Relaxed structures from a DFT study of a C dangling bond (backed by three Si) near the interface of Al2O3 on 4H-SiC(0001)

They can include metastable forms and reference structures, such as a clean host or a free molecule. Learned potentials proposed many of the starting structures, and made any amorphous part.

A reaction's end (Al50C75H5O81Si75, charge +1), relaxed in r2SCAN:
286
Lattice="11.0974 0 0 -0.4268 11.0892 0 0.2194 0.2714 24.2736" pbc="T T T"
C 8.162 0.778 0.12
C 10.307 3.048 0.217
C 7.303 3.718 0.208
C 4.264 4.421 0.17
C 6.478 6.633 0.219
C 0.439 8.217 0.2
C 5.573 9.605 0.176
C 0.045 0.07 0.291
C 5.164 1.497 0.309
C 9.587 6.026 0.308
C 3.414 7.5 0.271
C 8.655 8.904 0.261
C 2.584 10.468 0.28
C 2.2 2.32 0.371
C 1.266 5.218 0.373
Si 6.472 0.244 0.804
Si 8.594 2.484 0.8
Si 5.575 3.243 0.845
Si 4.709 6.171 0.767
Si 6.877 8.392 0.8
Si 0.452 1.812 0.886
Si 7.58 5.37 0.948
Si 1.689 7.007 0.867
Si 3.91 9.194 0.902
Si 0.876 9.896 0.889
Si 8.987 10.673 0.861
Si 3.48 1.058 0.983
Si 2.622 4.036 1.002
Si 9.927 7.755 0.995
Si 10.704 4.666 1.063
C 6.459 0.281 2.722
C 8.589 2.504 2.725
C 5.593 3.255 2.747
C 4.726 6.212 2.702
C 6.895 8.424 2.712
C 3.465 1.047 2.825
C 0.482 1.789 2.777
C 2.608 4.012 2.845
C 7.746 5.461 2.775
C 1.741 6.955 2.771
C 9.877 7.695 2.836
C 3.881 9.191 2.775
C 0.908 9.915 2.778
C 9.014 10.654 2.756
C 10.703 4.726 2.877
Si 1.75 0.546 3.425
Si 9.862 1.286 3.402
Si 6.881 2.01 3.371
Si 3.901 2.775 3.441
Si 8.995 4.207 3.442
Si 5.998 4.98 3.393
Si 3.035 5.746 3.419
Si 8.156 7.207 3.409
Si 5.174 7.937 3.364
Si 2.179 8.68 3.417
Si 10.295 9.435 3.426
Si 7.307 10.151 3.383
Si 4.334 10.897 3.417
Si 0.905 3.494 3.466
Si 0.056 6.467 3.462
C 1.754 0.546 5.309
C 9.864 1.29 5.296
C 6.876 2.018 5.275
C 3.897 2.768 5.318
C 0.905 3.5 5.335
C 9 4.234 5.317
C 6.02 4.987 5.282
C 3.039 5.732 5.308
C 0.051 6.46 5.333
C 8.154 7.199 5.294
C 5.171 7.938 5.27
C 2.183 8.676 5.305
C 10.294 9.428 5.307
C 7.304 10.15 5.279
C 4.321 10.896 5.3
Si 6.454 0.293 5.921
Si 3.465 1.038 5.934
Si 0.475 1.772 5.946
Si 8.574 2.509 5.936
Si 5.608 3.258 5.925
Si 2.616 4.002 5.945
Si 7.726 5.477 5.931
Si 4.746 6.222 5.929
Si 9.863 7.7 5.935
Si 6.873 8.431 5.924
Si 3.893 9.169 5.929
Si 0.906 9.908 5.94
Si 9.007 10.653 5.927
Si 10.715 4.732 5.953
Si 1.76 6.955 5.952
C 6.446 0.292 7.802
C 3.464 1.04 7.812
C 0.48 1.772 7.824
C 8.572 2.514 7.819
C 5.612 3.266 7.808
C 2.615 3.998 7.825
C 10.716 4.731 7.83
C 7.734 5.483 7.808
C 4.749 6.219 7.815
C 1.759 6.945 7.831
C 9.863 7.702 7.808
C 6.871 8.431 7.809
C 3.889 9.17 7.82
C 0.908 9.9 7.819
C 9.006 10.655 7.808
Si 8.14 0.785 8.447
Si 5.177 1.536 8.432
Si 10.283 2.997 8.447
Si 4.327 4.492 8.447
Si 8.576 8.928 8.447
Si 10.723 11.128 8.444
Si 2.192 2.271 8.455
Si 7.312 3.774 8.463
Si 1.33 5.22 8.467
Si 9.439 5.983 8.453
Si 6.459 6.705 8.464
Si 3.465 7.446 8.462
Si 0.473 8.174 8.459
Si 5.596 9.658 8.466
Si 2.611 10.409 8.46
C 8.118 0.78 10.341
C 5.177 1.55 10.302
C 10.271 2.985 10.327
C 4.327 4.486 10.34
C 9.456 5.999 10.322
C 6.465 6.7 10.35
C 8.572 8.936 10.323
C 10.726 11.115 10.325
C 2.198 2.277 10.362
C 7.322 3.795 10.376
C 1.328 5.203 10.368
C 3.455 7.44 10.358
C 0.482 8.161 10.352
C 5.585 9.652 10.371
C 2.61 10.421 10.363
Si 0.475 1.76 10.913
Si 8.553 2.501 10.907
Si 5.621 3.265 10.93
Si 8.996 10.654 10.918
Si 6.404 0.292 10.987
Si 3.488 1.063 10.966
Si 2.624 4.001 10.955
Si 10.691 4.726 10.953
Si 7.786 5.538 11.044
Si 4.763 6.216 10.957
Si 1.75 6.917 10.973
Si 9.856 7.721 10.97
Si 6.872 8.421 11.007
Si 3.876 9.162 10.967
Si 0.906 9.881 10.96
H 0.506 1.713 12.388
H 4.729 6.188 12.448
O 10.587 4.675 12.536
O 6.18 0.344 12.617
O 3.632 1.153 12.644
O 8.431 2.444 12.568
O 5.609 3.198 12.601
O 2.772 4.017 12.635
O 1.832 6.869 12.637
O 9.745 7.899 12.624
O 6.908 8.286 12.606
O 3.752 9.253 12.62
O 0.886 9.686 12.605
O 9.072 10.738 12.552
O 8.007 5.699 12.677
Al 4.248 10.828 13.48
Al 4.013 2.91 13.568
Al 8.114 7.433 13.566
Al 9.353 4.126 13.666
Al 2.006 8.489 13.681
Al 10.167 9.443 13.697
Al 9.566 1.058 13.756
Al 6.905 2.369 13.76
Al 2.552 5.435 13.929
O 10.324 2.636 14.138
O 10.489 11.134 14.412
O 7.963 1.035 14.612
O 5.145 1.961 14.64
O 7.737 3.777 14.6
O 8.697 8.919 14.624
O 2.713 10.153 14.605
O 3.935 4.408 14.729
O 2.875 7.098 14.732
O 0.466 8.754 14.779
O 2.042 1.706 14.881
Al 1.103 11.081 14.868
O 1.265 4.57 14.962
Al 0.706 2.822 15.054
O 9.758 5.248 15.059
O 5.151 10.471 15.142
O 7.614 6.831 15.247
Al 7.934 5.146 15.733
Al 6.689 11.182 15.781
Al 0.137 5.509 15.977
Al 3.821 9.626 16.068
Al 4.743 1.386 16.245
Al 8.145 8.387 16.223
Al 4.442 4.411 16.413
Al 2.844 7.175 16.489
O 10.955 2.399 16.634
O 0.98 6.897 16.647
Al 0.375 8.624 16.6
O 0.589 10.689 16.614
O 6.232 4.4 16.76
O 4.534 8.015 16.822
O 6.399 1.382 16.9
O 2.312 8.894 16.859
O 7.367 10.017 16.907
O 3.469 11.135 17.031
O 4.058 2.789 17.131
O 9.702 8.459 17.157
O 8.873 5.065 17.328
O 3.258 5.549 17.27
Al 0.229 0.95 17.553
O 0.336 4.713 17.636
Al 6.85 2.955 17.677
Al 10.03 3.576 17.744
O 7.294 7.448 17.729
Al 1.919 10.46 17.854
O 8.525 2.62 18.08
Al 5.628 7.783 18.198
O 1.836 1.121 18.382
Al 1.871 5.188 18.4
Al 8.647 6.479 18.366
Al 3.28 2.13 18.566
O 0.574 9.082 18.623
O 9.662 11.225 18.552
Al 7.118 10.315 18.686
O 5.543 9.482 18.895
Al 9.893 9.08 18.965
O 10.62 2.629 19.238
O 2.383 3.575 19.196
Al 9.147 1.469 19.395
O 6.168 3.457 19.352
O 9.82 7.248 19.436
O 2.689 10.015 19.353
O 4.596 1.196 19.475
O 5.358 6.456 19.512
O 7.364 0.814 19.567
O 8.188 9.307 19.62
O 1.682 6.446 19.683
Al 4.304 10.479 19.662
O 8.139 5.511 19.784
Al 1.781 8.433 19.82
Al 6.475 5.112 19.927
Al 1.018 2.836 20.085
Al 5.929 2.039 20.437
O 3.378 8.136 20.596
Al 9.433 6.293 20.93
O 1.514 1.374 21.043
Al 4.412 6.886 21.036
O 10.204 9.697 20.981
O 9.617 1.169 21.206
O 0.678 4.177 21.176
Al 1.499 5.816 21.417
Al 8.508 9.184 21.409
O 4.511 10.335 21.432
Al 11.156 0.274 21.481
O 1.373 9.108 21.508
O 4.428 2.557 21.605
O 3.411 5.473 21.603
O 8.275 7.389 21.737
O 7.205 2.338 21.795
O 6.437 5.136 21.779
O 11.019 6.861 21.759
O 5.707 7.878 21.855
Al 3.028 9.337 22.029
O 7.264 10.358 21.972
Al 2.991 1.44 22.113
O 9.252 4.698 22.052
Al 8.258 0.938 22.375
Al 7.651 3.95 22.502
Al 6.852 6.776 22.546
Al -0.011 8.581 22.503
Al 5.745 9.602 22.479
Al 3.933 4.06 22.603
Al 10.853 4.149 22.714
O 2.757 10.963 23.034
O 0.382 0.321 23.141
O 3.504 8.045 23.124
O 9.349 9.146 23.128
O 2.596 2.813 23.171
O 1.215 5.238 23.221
H 5.356 1.764 23.489
H 10.442 6.364 23.671
H 8.953 6.249 23.882

A reaction's end (Al50C75H5O81Si75, charge +1), relaxed in HSE06:
286
Lattice="11.0974 0 0 -0.4268 11.0892 0 0.2194 0.2714 24.2736" pbc="T T T"
C 8.159 0.786 0.121
C 8.921 8.979 0.07
C 10.316 3.066 0.229
C 7.302 3.736 0.215
C 4.263 4.403 0.187
C 6.445 6.609 0.244
C 0.478 8.168 0.246
C 5.544 9.611 0.19
C 0.081 0.109 0.275
C 5.167 1.496 0.324
C 3.422 7.492 0.287
C 2.575 10.471 0.263
C 2.211 2.319 0.378
C 1.283 5.207 0.376
C 9.44 5.962 0.428
Si 6.477 0.259 0.825
Si 8.596 2.513 0.799
Si 4.684 6.132 0.785
Si 9.025 10.724 0.828
Si 0.461 1.839 0.902
Si 5.599 3.247 0.855
Si 7.721 5.419 0.928
Si 1.714 6.972 0.904
Si 3.856 9.197 0.92
Si 0.871 9.892 0.886
Si 3.481 1.058 0.994
Si 2.62 4.027 1.019
Si 9.945 7.661 0.979
Si 6.506 8.272 0.96
Si 10.694 4.717 1.06
C 6.452 0.281 2.731
C 8.585 2.505 2.727
C 4.71 6.203 2.72
C 6.874 8.416 2.743
C 9.009 10.646 2.728
C 3.459 1.04 2.834
C 0.479 1.792 2.789
C 5.589 3.252 2.757
C 7.715 5.451 2.8
C 1.738 6.946 2.796
C 9.857 7.698 2.827
C 3.866 9.19 2.79
C 0.899 9.913 2.774
C 2.603 4.005 2.861
C 10.702 4.727 2.889
Si 1.742 0.546 3.429
Si 9.857 1.288 3.396
Si 6.879 2.016 3.377
Si 3.899 2.771 3.448
Si 8.985 4.214 3.445
Si 6 4.974 3.405
Si 3.024 5.733 3.442
Si 8.151 7.173 3.418
Si 5.124 7.919 3.408
Si 2.161 8.676 3.428
Si 10.286 9.429 3.416
Si 7.303 10.163 3.381
Si 4.325 10.898 3.429
Si 0.895 3.497 3.477
Si 0.042 6.461 3.469
C 1.748 0.542 5.311
C 9.857 1.285 5.292
C 6.871 2.016 5.278
C 3.891 2.764 5.325
C 0.899 3.498 5.344
C 8.994 4.23 5.323
C 6.007 4.983 5.294
C 3.031 5.727 5.323
C 0.041 6.461 5.338
C 8.146 7.197 5.298
C 5.16 7.933 5.29
C 2.174 8.674 5.312
C 10.286 9.426 5.3
C 7.3 10.148 5.272
C 4.315 10.892 5.307
Si 6.45 0.292 5.921
Si 3.458 1.036 5.937
Si 0.468 1.77 5.945
Si 8.569 2.507 5.935
Si 5.602 3.255 5.931
Si 7.717 5.471 5.933
Si 4.737 6.21 5.944
Si 9.855 7.7 5.935
Si 6.869 8.43 5.926
Si 3.881 9.17 5.939
Si 0.896 9.907 5.94
Si 9.003 10.652 5.924
Si 2.608 3.996 5.953
Si 10.707 4.729 5.956
Si 1.75 6.952 5.957
C 6.441 0.288 7.8
C 3.459 1.037 7.813
C 0.474 1.769 7.823
C 8.567 2.511 7.817
C 5.608 3.262 7.811
C 2.611 3.995 7.83
C 10.711 4.73 7.831
C 7.73 5.482 7.807
C 4.742 6.217 7.822
C 1.752 6.943 7.833
C 9.857 7.702 7.806
C 6.865 8.431 7.806
C 3.881 9.168 7.823
C 0.902 9.898 7.818
C 9 10.653 7.803
Si 8.135 0.783 8.446
Si 5.172 1.533 8.431
Si 10.278 2.995 8.443
Si 4.323 4.488 8.449
Si 9.434 5.982 8.45
Si 8.571 8.927 8.444
Si 10.717 11.126 8.44
Si 2.187 2.269 8.456
Si 7.309 3.772 8.461
Si 1.324 5.217 8.469
Si 6.455 6.704 8.461
Si 3.458 7.443 8.463
Si 0.467 8.172 8.458
Si 5.59 9.656 8.464
Si 2.603 10.408 8.461
C 8.113 0.779 10.338
C 5.175 1.548 10.298
C 10.267 2.982 10.319
C 4.327 4.483 10.337
C 9.453 6 10.316
C 6.462 6.701 10.34
C 0.478 8.159 10.346
C 8.567 8.935 10.316
C 10.723 11.112 10.318
C 2.195 2.276 10.361
C 7.322 3.797 10.37
C 1.324 5.2 10.369
C 3.45 7.438 10.353
C 5.579 9.648 10.362
C 2.605 10.422 10.361
Si 0.47 1.757 10.903
Si 8.55 2.502 10.903
Si 5.624 3.263 10.921
Si 10.682 4.723 10.945
Si 4.76 6.216 10.946
Si 8.993 10.654 10.909
Si 6.398 0.286 10.981
Si 3.488 1.065 10.965
Si 2.624 3.999 10.951
Si 7.783 5.543 11.037
Si 1.747 6.916 10.97
Si 9.852 7.721 10.962
Si 6.869 8.419 10.998
Si 3.871 9.16 10.959
Si 0.902 9.877 10.955
H 0.497 1.707 12.377
H 4.731 6.191 12.436
O 10.569 4.666 12.525
O 9.076 10.737 12.54
O 6.166 0.322 12.605
O 3.639 1.161 12.641
O 8.433 2.449 12.562
O 5.624 3.197 12.59
O 2.788 4.017 12.629
O 1.834 6.87 12.63
O 9.745 7.901 12.612
O 6.908 8.289 12.595
O 3.744 9.25 12.609
O 0.884 9.678 12.598
O 7.993 5.719 12.661
Al 4.238 10.824 13.468
Al 4.041 2.919 13.555
Al 8.113 7.431 13.551
Al 9.57 1.042 13.748
Al 9.37 4.096 13.672
Al 2.013 8.484 13.672
Al 10.17 9.434 13.688
Al 6.917 2.386 13.764
Al 2.561 5.423 13.928
O 10.337 2.612 14.127
O 10.481 11.116 14.409
O 7.964 1.037 14.597
O 5.166 1.985 14.641
O 7.756 3.784 14.598
O 8.703 8.911 14.613
O 2.721 10.143 14.598
O 3.946 4.403 14.722
O 2.883 7.086 14.718
O 0.48 8.767 14.776
O 2.026 1.668 14.89
Al 1.093 11.045 14.872
O 1.278 4.547 14.953
Al 0.712 2.8 15.051
O 9.784 5.208 15.07
O 7.647 6.822 15.237
O 5.134 10.511 15.15
Al 7.978 5.149 15.739
Al 6.695 11.191 15.772
Al 0.161 5.484 15.98
Al 3.819 9.629 16.069
Al 4.761 1.364 16.232
Al 8.158 8.383 16.212
Al 4.459 4.389 16.405
Al 2.857 7.166 16.473
O 10.957 2.405 16.631
O 0.994 6.886 16.625
Al 0.387 8.61 16.601
O 0.588 10.673 16.618
O 6.243 4.384 16.764
O 4.541 8.017 16.811
O 2.323 8.884 16.845
O 6.415 1.38 16.903
O 7.368 10.014 16.883
O 3.472 11.13 17.045
O 4.072 2.768 17.123
O 9.71 8.433 17.163
O 8.905 5.099 17.345
O 3.275 5.538 17.255
Al 0.232 0.95 17.538
O 0.362 4.704 17.637
Al 6.854 2.954 17.69
O 7.302 7.457 17.707
Al 10.044 3.583 17.752
Al 1.917 10.435 17.863
O 8.533 2.645 18.098
Al 5.644 7.793 18.182
O 1.836 1.099 18.38
Al 1.901 5.165 18.392
Al 8.69 6.545 18.361
O 9.626 11.234 18.486
Al 3.285 2.101 18.55
O 0.605 9.066 18.597
Al 7.128 10.324 18.663
O 5.548 9.491 18.877
Al 9.918 9.149 18.968
O 10.64 2.614 19.231
O 2.397 3.552 19.185
Al 9.158 1.467 19.39
O 6.189 3.475 19.371
O 2.706 9.989 19.364
O 4.608 1.196 19.485
O 5.375 6.467 19.506
O 9.842 7.299 19.469
O 7.379 0.81 19.572
O 8.172 9.297 19.594
O 1.716 6.418 19.678
Al 4.319 10.481 19.66
O 8.154 5.587 19.786
Al 1.784 8.413 19.827
Al 6.508 5.136 19.93
Al 1.034 2.82 20.084
Al 5.925 2.06 20.452
O 3.37 8.106 20.634
O 10.231 9.815 20.779
Al 9.446 6.321 20.94
O 1.545 1.364 21.028
Al 4.441 6.871 21.035
O 9.626 1.18 21.211
O 0.713 4.145 21.198
Al 8.612 9.22 21.347
Al 1.545 5.766 21.406
O 4.544 10.308 21.433
Al 11.177 0.279 21.493
O 1.374 9.097 21.531
O 4.427 2.544 21.626
O 3.446 5.453 21.607
O -0.022 6.806 21.746
O 7.207 2.343 21.802
O 6.483 5.165 21.783
O 8.344 7.454 21.811
O 5.732 7.858 21.864
O 9.269 4.704 22.025
Al 3.053 9.318 22.032
O 7.34 10.318 22.03
Al 2.976 1.435 22.134
Al 8.268 0.95 22.367
Al 7.676 3.96 22.515
Al 5.785 9.575 22.466
Al 3.939 4.043 22.623
Al 6.906 6.789 22.568
Al 0.148 8.405 22.588
Al 10.864 4.189 22.73
O 9.65 9.259 23.009
O 2.785 10.947 23.045
O 0.454 0.495 23.145
O 2.614 2.801 23.203
O 1.248 5.239 23.236
O 3.518 8.05 23.16
H 5.36 1.767 23.504
H 9.703 6.25 23.613
H 8.077 8.975 24.165

A reaction's end (Al50C75H5O81Si75, charge +1), relaxed in HSE06:
286
Lattice="11.0974 0 0 -0.4268 11.0892 0 0.2194 0.2714 24.2736" pbc="T T T"
C 8.161 0.782 0.126
C 10.307 3.055 0.224
C 7.301 3.722 0.215
C 4.266 4.426 0.181
C 6.477 6.639 0.227
C 0.436 8.221 0.207
C 5.573 9.609 0.186
C 0.044 0.074 0.29
C 5.163 1.502 0.32
C 9.594 6.027 0.317
C 3.413 7.509 0.276
C 8.655 8.907 0.258
C 2.583 10.475 0.273
C 2.203 2.326 0.37
C 1.266 5.222 0.369
Si 6.471 0.248 0.813
Si 8.595 2.489 0.807
Si 4.706 6.179 0.776
Si 6.879 8.398 0.808
Si 0.453 1.817 0.89
Si 5.574 3.246 0.857
Si 1.688 7.01 0.874
Si 3.906 9.202 0.911
Si 0.876 9.903 0.895
Si 8.987 10.676 0.867
Si 3.478 1.062 0.992
Si 2.62 4.041 1.008
Si 7.57 5.373 0.959
Si 9.923 7.759 1.002
Si 10.707 4.672 1.071
C 6.459 0.286 2.728
C 8.59 2.508 2.729
C 4.727 6.217 2.707
C 6.895 8.429 2.718
C 3.465 1.051 2.833
C 0.483 1.792 2.78
C 5.594 3.261 2.754
C 2.608 4.016 2.85
C 7.747 5.466 2.781
C 1.741 6.959 2.775
C 9.876 7.7 2.842
C 3.881 9.197 2.782
C 0.909 9.919 2.782
C 9.013 10.658 2.76
C 10.705 4.731 2.885
Si 1.75 0.55 3.429
Si 9.863 1.29 3.404
Si 6.882 2.014 3.375
Si 3.901 2.779 3.445
Si 8.996 4.21 3.445
Si 5.997 4.985 3.398
Si 3.035 5.751 3.423
Si 8.157 7.212 3.413
Si 5.174 7.943 3.367
Si 2.179 8.684 3.42
Si 10.296 9.44 3.429
Si 7.307 10.156 3.386
Si 4.335 10.902 3.422
Si 0.906 3.497 3.47
Si 0.057 6.472 3.466
C 1.754 0.55 5.311
C 9.865 1.295 5.297
C 6.877 2.023 5.276
C 3.897 2.773 5.32
C 0.906 3.503 5.337
C 9.001 4.238 5.319
C 6.02 4.992 5.284
C 3.04 5.736 5.309
C 0.052 6.465 5.335
C 8.154 7.203 5.296
C 5.172 7.943 5.27
C 2.183 8.68 5.307
C 10.294 9.433 5.308
C 7.305 10.155 5.28
C 4.321 10.901 5.303
Si 6.455 0.297 5.92
Si 3.465 1.042 5.933
Si 0.475 1.776 5.945
Si 8.574 2.513 5.934
Si 5.61 3.263 5.924
Si 2.616 4.007 5.945
Si 7.726 5.482 5.93
Si 4.746 6.227 5.929
Si 9.864 7.705 5.934
Si 6.873 8.436 5.922
Si 3.894 9.174 5.928
Si 0.906 9.912 5.939
Si 9.007 10.658 5.926
Si 10.716 4.736 5.952
Si 1.76 6.959 5.951
C 6.446 0.296 7.8
C 3.465 1.045 7.81
C 0.481 1.776 7.822
C 8.572 2.518 7.816
C 5.613 3.271 7.806
C 2.616 4.003 7.824
C 10.717 4.735 7.827
C 7.736 5.488 7.804
C 4.749 6.224 7.812
C 1.759 6.949 7.829
C 9.864 7.707 7.805
C 6.871 8.436 7.804
C 3.889 9.175 7.817
C 0.91 9.905 7.817
C 9.006 10.66 7.805
Si 8.14 0.789 8.444
Si 5.178 1.54 8.427
Si 10.283 3.002 8.441
Si 4.329 4.497 8.442
Si 9.44 5.988 8.448
Si 8.577 8.933 8.441
Si 10.723 11.132 8.439
Si 2.193 2.276 8.452
Si 7.314 3.779 8.459
Si 1.33 5.224 8.465
Si 6.46 6.711 8.457
Si 3.465 7.451 8.457
Si 0.474 8.178 8.455
Si 5.596 9.663 8.461
Si 2.611 10.414 8.456
C 8.117 0.784 10.336
C 5.178 1.555 10.295
C 10.271 2.987 10.316
C 4.33 4.49 10.332
C 9.457 6.004 10.316
C 6.466 6.706 10.337
C 0.482 8.165 10.345
C 8.572 8.94 10.314
C 10.728 11.118 10.317
C 2.199 2.283 10.357
C 7.326 3.802 10.37
C 1.327 5.206 10.367
C 3.455 7.445 10.35
C 5.585 9.656 10.362
C 2.61 10.428 10.357
Si 0.474 1.763 10.901
Si 8.555 2.505 10.9
Si 5.626 3.27 10.918
Si 2.628 4.006 10.947
Si 10.686 4.727 10.944
Si 4.764 6.222 10.943
Si 8.998 10.658 10.906
Si 6.402 0.295 10.979
Si 3.491 1.07 10.961
Si 7.786 5.549 11.036
Si 1.752 6.922 10.967
Si 9.856 7.726 10.96
Si 6.873 8.424 10.996
Si 3.876 9.168 10.956
Si 0.907 9.883 10.953
H 0.499 1.717 12.376
H 4.736 6.195 12.432
O 10.568 4.662 12.524
O 9.076 10.738 12.538
O 6.173 0.343 12.607
O 3.638 1.165 12.637
O 8.438 2.444 12.561
O 5.622 3.199 12.588
O 2.789 4.023 12.626
O 1.836 6.876 12.628
O 9.745 7.904 12.611
O 6.909 8.292 12.592
O 3.751 9.26 12.607
O 0.888 9.685 12.596
O 7.993 5.722 12.661
Al 4.04 2.923 13.548
Al 4.242 10.832 13.469
Al 8.109 7.431 13.55
Al 9.563 1.042 13.749
Al 9.367 4.091 13.668
Al 2.011 8.489 13.668
Al 10.16 9.438 13.684
Al 6.911 2.368 13.753
Al 2.554 5.422 13.929
O 10.332 2.61 14.138
O 10.47 11.115 14.414
O 7.958 1.03 14.602
O 5.152 1.973 14.635
O 7.746 3.775 14.588
O 8.697 8.908 14.614
O 2.716 10.137 14.598
O 3.937 4.401 14.724
O 2.872 7.085 14.723
O 0.476 8.78 14.772
O 2.018 1.656 14.899
Al 1.082 11.034 14.872
O 1.271 4.541 14.957
Al 0.707 2.79 15.061
O 9.773 5.21 15.063
O 5.134 10.495 15.147
O 7.637 6.822 15.242
Al 7.963 5.14 15.721
Al 6.685 11.187 15.779
Al 0.15 5.482 15.976
Al 3.809 9.624 16.065
Al 4.743 1.369 16.231
Al 8.152 8.381 16.215
Al 4.441 4.39 16.41
Al 2.838 7.165 16.479
O 10.953 2.389 16.644
O 0.972 6.889 16.622
Al 0.374 8.618 16.593
O 0.576 10.668 16.627
O 6.225 4.38 16.76
O 4.524 8.017 16.822
O 6.398 1.38 16.897
O 2.302 8.883 16.852
O 7.364 10.015 16.898
O 3.461 11.128 17.033
O 4.051 2.769 17.125
O 9.705 8.455 17.155
O 8.877 5.064 17.329
O 3.253 5.537 17.263
Al 0.228 0.938 17.559
O 0.343 4.704 17.636
Al 6.848 2.949 17.682
O 7.292 7.449 17.721
Al 10.033 3.569 17.75
Al 1.913 10.441 17.858
O 8.526 2.622 18.088
Al 5.628 7.787 18.192
O 1.832 1.098 18.393
Al 1.877 5.169 18.404
Al 8.64 6.476 18.365
Al 3.276 2.106 18.56
O 0.573 9.069 18.636
O 9.655 11.226 18.553
Al 7.125 10.314 18.682
O 5.549 9.48 18.896
Al 9.891 9.067 18.961
O 10.619 2.627 19.247
O 2.379 3.553 19.196
O 2.701 9.986 19.344
Al 9.147 1.465 19.398
O 6.168 3.458 19.359
O 9.811 7.245 19.434
O 4.594 1.188 19.485
O 5.359 6.458 19.513
O 7.366 0.812 19.564
O 8.196 9.313 19.622
O 1.687 6.428 19.685
Al 4.307 10.47 19.666
O 8.135 5.515 19.785
Al 1.778 8.426 19.834
Al 6.474 5.113 19.933
Al 1.015 2.83 20.098
Al 5.924 2.042 20.442
O 3.363 8.118 20.622
Al 9.426 6.3 20.933
Al 4.414 6.879 21.04
O 10.204 9.694 21.002
O 1.51 1.373 21.062
O 9.612 1.161 21.211
O 0.68 4.171 21.192
Al 1.5 5.81 21.419
Al 8.506 9.188 21.415
O 4.502 10.321 21.436
Al 11.151 0.272 21.497
O 1.371 9.112 21.517
O 4.423 2.552 21.617
O 3.414 5.468 21.613
O 8.27 7.395 21.737
O 7.203 2.338 21.798
O 6.439 5.138 21.782
O 11.02 6.86 21.757
O 5.703 7.869 21.863
Al 3.026 9.329 22.041
O 7.255 10.354 21.977
Al 2.991 1.44 22.128
O 9.247 4.708 22.057
Al 8.251 0.936 22.378
Al 7.65 3.951 22.508
Al -0.019 8.586 22.507
Al 5.737 9.593 22.489
Al 3.935 4.057 22.616
Al 6.855 6.775 22.552
Al 10.848 4.171 22.726
O 3.519 8.063 23.148
O 9.336 9.138 23.144
O 2.761 10.964 23.052
O 0.373 0.306 23.154
O 2.605 2.809 23.192
O 1.214 5.248 23.233
H 5.355 1.773 23.5
H 10.442 6.385 23.679
H 8.955 6.212 23.9
